Relaxed structures: Ta2Ru3

One point defect at a time was put into Ta2Ru3: Ru vacancy (next to 6 Ru and 8 Ta); Ta vacancy. The perfect cell has 25 atoms. Its lattice was held, and the atoms relaxed.

A neutral Ru vacancy (next to 6 Ru and 8 Ta) in Ta2Ru3 (I4/mmm), 25-atom cell, relaxed in r2SCAN (VASP):
{"group": "I4/m", "cell": {"a": 7.085, "c": 15.614}, "sites": [["Ru", "4e", 0, 0, 0.1901], ["Ru", "8h", 0.0975, 0.6994, 0.5], ["Ru", "16i", 0.0918, 0.6957, 0.3115], ["Ta", "4e", 0, 0, 0.3947], ["Ta", "16i", 0.1001, 0.7069, 0.1022]]}

A neutral Ru vacancy (next to 6 Ru and 8 Ta) in Ta2Ru3 (I4/mmm), 25-atom cell, relaxed in PBEsol (Quantum ESPRESSO):
{"group": "I4/m", "cell": {"a": 7.046, "c": 15.44}, "sites": [["Ru", "4e", 0, 0, 0.1911], ["Ru", "8h", 0.0966, 0.6993, 0.5], ["Ru", "16i", 0.0908, 0.6949, 0.3109], ["Ta", "4e", 0, 0, 0.3944], ["Ta", "16i", 0.1004, 0.7073, 0.1024]]}

A neutral Ta vacancy in Ta2Ru3 (I4/mmm), 25-atom cell, relaxed in r2SCAN (VASP):
{"group": "I4", "cell": {"a": 7.085, "c": 15.614}, "sites": [["Ru", "2a", 0, 0, 0.0065], ["Ru", "2a", 0, 0, 0.201], ["Ru", "2a", 0, 0, 0.39], ["Ru", "8c", 0.0894, 0.6983, 0.5073], ["Ru", "8c", 0.0978, 0.7128, 0.8887], ["Ru", "8c", 0.1031, 0.6985, 0.6992], ["Ta", "2a", 0, 0, 0.6002], ["Ta", "8c", 0.0972, 0.6995, 0.0976], ["Ta", "8c", 0.105, 0.6945, 0.3064]]}

A neutral Ta vacancy in Ta2Ru3 (I4/mmm), 25-atom cell, relaxed in PBEsol (Quantum ESPRESSO):
{"group": "I4", "cell": {"a": 7.046, "c": 15.44}, "sites": [["Ru", "2a", 0, 0, 0.0093], ["Ru", "2a", 0, 0, 0.2028], ["Ru", "2a", 0, 0, 0.3926], ["Ru", "8c", 0.0892, 0.7298, 0.8882], ["Ru", "8c", 0.0893, 0.6847, 0.5035], ["Ru", "8c", 0.1013, 0.7017, 0.6991], ["Ta", "2a", 0, 0, 0.5911], ["Ta", "8c", 0.095, 0.6956, 0.3088], ["Ta", "8c", 0.1016, 0.6988, 0.1]]}
